Relaxed surfaces of MgCdZn2Te4 (I-42m)

Miller indices refer to the conventional cell with roughly a = 6.3 Å, c = 12.9 Å. A slab's termination, or an adsorbate's site, needn't be the most stable one. Unless it was free, the lattice is the bulk crystal's, which may come from another functional.

A (103) slab (6 Cd, 6 Mg, 24 Te and 12 Zn atoms), relaxed in r2SCAN+rVV10 with the first 18 atoms held:
48
Lattice="11.7406 0 0 3.3259 12.0471 0 0 0 24.8854" pbc="T T F"
Mg 6.752 1.377 10.692
Mg 8.415 7.401 10.692
Te 9.312 2.271 11.234
Te 10.975 8.295 11.234
Zn 10.959 0.216 11.567
Zn 12.622 6.239 11.567
Te 1.666 1.18 11.922
Te 3.329 7.204 11.922
Cd 5.089 5.078 12.443
Cd 6.752 11.101 12.443
Te 7.69 6 12.964
Te 9.353 12.024 12.964
Zn 9.296 3.916 13.318
Zn 10.959 9.94 13.318
Te 11.764 4.836 13.651
Te 13.427 10.859 13.651
Mg 1.763 2.755 14.194
Mg 3.426 8.778 14.194
Te 4.35 7.462 7.513
Te 2.558 0.85 7.587
Mg 5.021 10.27 8.082
Te 6.894 0.126 8.198
Te 8.349 5.992 8.299
Zn 5.828 5.616 8.677
Zn 7.798 11.606 8.664
Te 12.799 4.82 9.311
Te 14.29 10.819 9.346
Cd 10.128 4.234 9.433
Cd 11.585 10.162 9.357
Zn 2.36 2.543 9.703
Zn 3.418 8.378 9.681
Te 4.954 3.523 10.069
Te 6.863 9.61 10.12
Te 4.3 3.756 14.742
Te 6.038 9.786 14.824
Zn 6.092 1.833 15.195
Zn 7.93 7.177 15.294
Cd 10.289 0.941 15.411
Cd 12.424 6.696 15.52
Te 10.251 8.516 15.47
Mg 8.64 10.654 15.522
Te 8.419 2.901 15.597
Zn 2.751 0.005 16.256
Zn 4.815 5.821 16.307
Te 0.897 1.673 16.62
Te 2.928 7.592 16.656
Te 5.07 0.567 17.287
Te 6.962 6.396 17.453
